Relaxed crystal structures

KBa2HfTaO7 (P4/nmm), relaxed in r2SCAN:
{"group": "P4/nmm", "origin": 2, "cell": {"a": 4.098, "c": 21.863}, "sites": [["K", "2c", 0.25, 0.25, 0.9424], ["Ba", "2c", 0.25, 0.25, 0.752], ["Ba", "2c", 0.25, 0.25, 0.5639], ["Ta", "2c", 0.25, 0.25, 0.1502], ["Hf", "2c", 0.25, 0.25, 0.3452], ["O", "2c", 0.25, 0.25, 0.0662], ["O", "4f", 0.75, 0.25, 0.1572], ["O", "2c", 0.25, 0.25, 0.2472], ["O", "4f", 0.75, 0.25, 0.3444], ["O", "2c", 0.25, 0.25, 0.4411]]}

KBa2HfTaO7 (P4/mmm), relaxed in r2SCAN:
{"group": "P4/mmm", "cell": {"a": 4.093, "c": 21.931}, "sites": [["Ba", "1c", 0.5, 0.5, 0], ["O", "1a", 0, 0, 0], ["Ta", "2g", 0, 0, 0.0973], ["O", "4i", 0, 0.5, 0.0904], ["O", "2g", 0, 0, 0.1811], ["K", "2h", 0.5, 0.5, 0.1884], ["Ba", "2g", 0, 0, 0.3116], ["O", "2h", 0.5, 0.5, 0.3076], ["Hf", "2h", 0.5, 0.5, 0.4024], ["O", "4i", 0, 0.5, 0.4032], ["Ba", "1b", 0, 0, 0.5], ["O", "1d", 0.5, 0.5, 0.5]]}

RbBa2HfTaO7 (P4/mmm), relaxed in r2SCAN:
{"group": "P4/mmm", "cell": {"a": 4.101, "c": 22.349}, "sites": [["Ba", "1c", 0.5, 0.5, 0], ["O", "1a", 0, 0, 0], ["Ta", "2g", 0, 0, 0.0952], ["O", "4i", 0, 0.5, 0.0883], ["O", "2g", 0, 0, 0.1777], ["Rb", "2h", 0.5, 0.5, 0.1891], ["Ba", "2g", 0, 0, 0.3146], ["O", "2h", 0.5, 0.5, 0.3117], ["Hf", "2h", 0.5, 0.5, 0.4043], ["O", "4i", 0, 0.5, 0.4048], ["Ba", "1b", 0, 0, 0.5], ["O", "1d", 0.5, 0.5, 0.5]]}

KBa3Hf2TaO10 (P4/mmm), relaxed in r2SCAN:
{"group": "P4/mmm", "cell": {"a": 4.121, "c": 30.247}, "sites": [["Ba", "1c", 0.5, 0.5, 0], ["O", "1a", 0, 0, 0], ["Ta", "2g", 0, 0, 0.0701], ["O", "4i", 0, 0.5, 0.0652], ["O", "2g", 0, 0, 0.1308], ["K", "2h", 0.5, 0.5, 0.1357], ["Ba", "2g", 0, 0, 0.2252], ["O", "2h", 0.5, 0.5, 0.2219], ["Hf", "2h", 0.5, 0.5, 0.2903], ["O", "4i", 0, 0.5, 0.291], ["Ba", "2g", 0, 0, 0.3615], ["O", "2h", 0.5, 0.5, 0.3609], ["Hf", "2h", 0.5, 0.5, 0.4303], ["O", "4i", 0, 0.5, 0.4304], ["Ba", "1b", 0, 0, 0.5], ["O", "1d", 0.5, 0.5, 0.5]]}

KBa3Hf2NbO10 (Amm2), relaxed in r2SCAN:
{"group": "Amm2", "cell": {"a": 30.094, "b": 5.861, "c": 5.869}, "sites": [["Ba", "2a", 0, 0, 0.505], ["O", "2a", 0, 0, 0.9755], ["Nb", "4c", 0.07, 0, 0.0187], ["O", "8f", 0.0651, 0.2439, 0.2347], ["O", "4c", 0.1304, 0, 0.9799], ["K", "4c", 0.1349, 0, 0.5049], ["Ba", "4c", 0.225, 0, -0.0064], ["O", "4c", 0.2214, 0, 0.4929], ["Hf", "4c", 0.2899, 0, 0.4934], ["O", "8f", 0.2906, 0.2502, 0.2436], ["Ba", "4c", 0.3613, 0, -0.0067], ["O", "4c", 0.3607, 0, 0.4933], ["Hf", "4c", 0.4302, 0, 0.4933], ["O", "8f", 0.4303, 0.25, 0.2434], ["Ba", "2b", 0.5, 0, -0.0068], ["O", "2b", 0.5, 0, 0.4934]]}

KBa3Sn2TaO10 (P4/mmm), relaxed in r2SCAN:
{"group": "P4/mmm", "cell": {"a": 4.091, "c": 30.085}, "sites": [["Ba", "1c", 0.5, 0.5, 0], ["O", "1a", 0, 0, 0], ["Ta", "2g", 0, 0, 0.0709], ["O", "4i", 0, 0.5, 0.0659], ["O", "2g", 0, 0, 0.132], ["K", "2h", 0.5, 0.5, 0.1376], ["Ba", "2g", 0, 0, 0.2274], ["O", "2h", 0.5, 0.5, 0.2238], ["Sn", "2h", 0.5, 0.5, 0.2922], ["O", "4i", 0, 0.5, 0.2929], ["Ba", "2g", 0, 0, 0.3623], ["O", "2h", 0.5, 0.5, 0.3618], ["Sn", "2h", 0.5, 0.5, 0.4309], ["O", "4i", 0, 0.5, 0.431], ["Ba", "1b", 0, 0, 0.5], ["O", "1d", 0.5, 0.5, 0.5]]}

Ba2PbHf2O7 (P4/nmm), relaxed in r2SCAN:
{"group": "P4/nmm", "origin": 2, "cell": {"a": 4.162, "c": 21.455}, "sites": [["Pb", "2c", 0.25, 0.25, 0.9409], ["Ba", "2c", 0.25, 0.25, 0.7549], ["Ba", "2c", 0.25, 0.25, 0.565], ["Hf", "2c", 0.25, 0.25, 0.1474], ["Hf", "2c", 0.25, 0.25, 0.344], ["O", "2c", 0.25, 0.25, 0.0501], ["O", "4f", 0.75, 0.25, 0.1492], ["O", "2c", 0.25, 0.25, 0.2453], ["O", "4f", 0.75, 0.25, 0.343], ["O", "2c", 0.25, 0.25, 0.441]]}

KBa3Sn2TaO10 (P4/nmm), relaxed in r2SCAN:
{"group": "P4/nmm", "origin": 2, "cell": {"a": 4.095, "c": 30.005}, "sites": [["K", "2c", 0.25, 0.25, 0.9579], ["Ba", "2c", 0.25, 0.25, 0.8188], ["Ba", "2c", 0.25, 0.25, 0.6816], ["Ba", "2c", 0.25, 0.25, 0.5466], ["Ta", "2c", 0.25, 0.25, 0.1091], ["Sn", "2c", 0.25, 0.25, 0.2494], ["Sn", "2c", 0.25, 0.25, 0.3884], ["O", "2c", 0.25, 0.25, 0.0481], ["O", "4f", 0.75, 0.25, 0.1142], ["O", "2c", 0.25, 0.25, 0.1799], ["O", "4f", 0.75, 0.25, 0.2494], ["O", "2c", 0.25, 0.25, 0.3187], ["O", "4f", 0.75, 0.25, 0.3876], ["O", "2c", 0.25, 0.25, 0.4575]]}

KBa3Sn2TaO10 (I4mm), relaxed in r2SCAN:
{"group": "I4mm", "cell": {"a": 4.093, "c": 29.97}, "sites": [["K", "2a", 0, 0, 0.5008], ["Ba", "2a", 0, 0, 0.6379], ["Ba", "2a", 0, 0, 0.7755], ["Ba", "2a", 0, 0, 0.9112], ["Ta", "2a", 0, 0, 0.0655], ["Sn", "2a", 0, 0, 0.2057], ["Sn", "2a", 0, 0, 0.345], ["O", "2a", 0, 0, 0.0036], ["O", "4b", 0, 0.5, 0.0698], ["O", "2a", 0, 0, 0.1352], ["O", "4b", 0, 0.5, 0.2044], ["O", "2a", 0, 0, 0.2744], ["O", "4b", 0, 0.5, 0.3431], ["O", "2a", 0, 0, 0.4131]]}
